Relaxed structures from a DFT study of a single Ru adatom on Ru(0001) with a quarter monolayer of C

They can include metastable forms and reference structures, such as a clean host or a free molecule. Learned potentials proposed many of the starting structures, and made any amorphous part.

A clean slab (C4Ru64), relaxed in r2SCAN+rVV10 with the first 32 atoms held:
68
Lattice="10.7864 0 0 5.3932 9.3413 0 0 0 23.2" pbc="T T F"
Ru 0 0 2
Ru 2.697 0 2
Ru 5.393 0 2
Ru 8.09 0 2
Ru 1.348 2.335 2
Ru 4.045 2.335 2
Ru 6.742 2.335 2
Ru 9.438 2.335 2
Ru 2.697 4.671 2
Ru 5.393 4.671 2
Ru 8.09 4.671 2
Ru 10.786 4.671 2
Ru 4.045 7.006 2
Ru 6.742 7.006 2
Ru 9.438 7.006 2
Ru 12.135 7.006 2
Ru 2.697 1.557 4.127
Ru 5.393 1.557 4.127
Ru 8.09 1.557 4.127
Ru 10.786 1.557 4.127
Ru 4.045 3.892 4.127
Ru 6.742 3.892 4.127
Ru 9.438 3.892 4.127
Ru 12.135 3.892 4.127
Ru 5.393 6.228 4.127
Ru 8.09 6.228 4.127
Ru 10.786 6.228 4.127
Ru 13.483 6.228 4.127
Ru 6.742 8.563 4.127
Ru 9.438 8.563 4.127
Ru 12.135 8.563 4.127
Ru 14.831 8.563 4.127
Ru 0 0 6.223
Ru 5.393 0 6.223
Ru 2.697 4.671 6.223
Ru 8.09 4.671 6.223
Ru 4.047 2.337 6.271
Ru 6.739 2.337 6.271
Ru 9.44 2.337 6.271
Ru 12.133 2.337 6.271
Ru 5.393 4.668 6.271
Ru 10.786 4.668 6.271
Ru 6.744 7.007 6.271
Ru 9.436 7.007 6.271
Ru 12.137 7.007 6.271
Ru 14.829 7.007 6.271
Ru 8.09 9.339 6.271
Ru 13.483 9.339 6.271
Ru 2.697 1.557 8.291
Ru 8.09 1.557 8.291
Ru 5.393 6.228 8.291
Ru 10.786 6.228 8.291
Ru 5.393 1.626 8.374
Ru 10.786 1.626 8.374
Ru 4.105 3.858 8.374
Ru 6.682 3.858 8.374
Ru 9.498 3.858 8.374
Ru 12.075 3.858 8.374
Ru 8.09 6.296 8.374
Ru 13.483 6.296 8.374
Ru 6.801 8.528 8.374
Ru 9.378 8.528 8.374
Ru 12.194 8.528 8.374
Ru 14.772 8.528 8.374
C 0 0 9.399
C 5.393 0 9.399
C 2.697 4.671 9.399
C 8.09 4.671 9.399

A clean slab (C4Ru64), relaxed in PBEsol with the first 32 atoms held:
68
Lattice="10.7644 0 0 5.3822 9.3222 0 0 0 23.1527" pbc="T T F"
Ru 0 0 1.996
Ru 2.691 0 1.996
Ru 5.382 0 1.996
Ru 8.073 0 1.996
Ru 1.346 2.33 1.996
Ru 4.037 2.33 1.996
Ru 6.728 2.33 1.996
Ru 9.419 2.33 1.996
Ru 2.691 4.661 1.996
Ru 5.382 4.661 1.996
Ru 8.073 4.661 1.996
Ru 10.764 4.661 1.996
Ru 4.037 6.992 1.996
Ru 6.728 6.992 1.996
Ru 9.419 6.992 1.996
Ru 12.11 6.992 1.996
Ru 2.691 1.554 4.118
Ru 5.382 1.554 4.118
Ru 8.073 1.554 4.118
Ru 10.764 1.554 4.118
Ru 4.037 3.884 4.118
Ru 6.728 3.884 4.118
Ru 9.419 3.884 4.118
Ru 12.11 3.884 4.118
Ru 5.382 6.215 4.118
Ru 8.073 6.215 4.118
Ru 10.764 6.215 4.118
Ru 13.456 6.215 4.118
Ru 6.728 8.545 4.118
Ru 9.419 8.545 4.118
Ru 12.11 8.545 4.118
Ru 14.801 8.545 4.118
Ru 0 0 6.212
Ru 5.382 0 6.212
Ru 2.691 4.661 6.212
Ru 8.073 4.661 6.212
Ru 2.691 0 6.257
Ru 8.073 0 6.257
Ru 1.346 2.33 6.257
Ru 4.037 2.33 6.257
Ru 6.728 2.33 6.257
Ru 9.419 2.33 6.257
Ru 5.382 4.661 6.257
Ru 10.764 4.661 6.257
Ru 4.037 6.992 6.257
Ru 6.728 6.992 6.257
Ru 9.419 6.992 6.257
Ru 12.11 6.992 6.257
Ru 2.691 1.554 8.28
Ru 8.073 1.554 8.28
Ru 5.382 6.215 8.28
Ru 10.764 6.215 8.28
Ru 5.382 1.621 8.356
Ru 10.764 1.621 8.356
Ru 4.095 3.851 8.356
Ru 6.67 3.851 8.356
Ru 9.477 3.851 8.356
Ru 12.052 3.851 8.356
Ru 8.073 6.282 8.356
Ru 13.456 6.282 8.356
Ru 6.786 8.512 8.356
Ru 9.361 8.512 8.356
Ru 12.168 8.512 8.356
Ru 14.743 8.512 8.356
C 0 0 9.382
C 5.382 0 9.382
C 2.691 4.661 9.382
C 8.073 4.661 9.382

A clean slab (C4Ru64), relaxed in RPBE with the first 32 atoms held:
68
Lattice="10.9376 0 0 5.4688 9.4723 0 0 0 23.5253" pbc="T T F"
Ru 0 0 2.028
Ru 2.734 0 2.028
Ru 5.469 0 2.028
Ru 8.203 0 2.028
Ru 1.367 2.368 2.028
Ru 4.102 2.368 2.028
Ru 6.836 2.368 2.028
Ru 9.57 2.368 2.028
Ru 2.734 4.736 2.028
Ru 5.469 4.736 2.028
Ru 8.203 4.736 2.028
Ru 10.938 4.736 2.028
Ru 4.102 7.104 2.028
Ru 6.836 7.104 2.028
Ru 9.57 7.104 2.028
Ru 12.305 7.104 2.028
Ru 2.734 1.579 4.184
Ru 5.469 1.579 4.184
Ru 8.203 1.579 4.184
Ru 10.938 1.579 4.184
Ru 4.102 3.947 4.184
Ru 6.836 3.947 4.184
Ru 9.57 3.947 4.184
Ru 12.305 3.947 4.184
Ru 5.469 6.315 4.184
Ru 8.203 6.315 4.184
Ru 10.938 6.315 4.184
Ru 13.672 6.315 4.184
Ru 6.836 8.683 4.184
Ru 9.57 8.683 4.184
Ru 12.305 8.683 4.184
Ru 15.039 8.683 4.184
Ru 0 0 6.307
Ru 5.469 0 6.307
Ru 2.734 4.736 6.307
Ru 8.203 4.736 6.307
Ru 4.104 2.369 6.358
Ru 6.833 2.369 6.358
Ru 9.573 2.369 6.358
Ru 12.302 2.369 6.358
Ru 5.469 4.733 6.358
Ru 10.938 4.733 6.358
Ru 6.838 7.106 6.358
Ru 9.568 7.106 6.358
Ru 12.307 7.106 6.358
Ru 15.037 7.106 6.358
Ru 8.203 9.469 6.358
Ru 13.672 9.469 6.358
Ru 2.734 1.579 8.403
Ru 8.203 1.579 8.403
Ru 5.469 6.315 8.403
Ru 10.938 6.315 8.403
Ru 5.469 1.646 8.49
Ru 10.938 1.646 8.49
Ru 4.16 3.913 8.49
Ru 6.778 3.913 8.49
Ru 9.629 3.913 8.49
Ru 12.247 3.913 8.49
Ru 8.203 6.382 8.49
Ru 13.672 6.382 8.49
Ru 6.894 8.649 8.49
Ru 9.512 8.649 8.49
Ru 12.363 8.649 8.49
Ru 14.981 8.649 8.49
C 0 0 9.51
C 5.469 0 9.51
C 2.734 4.736 9.51
C 8.203 4.736 9.51
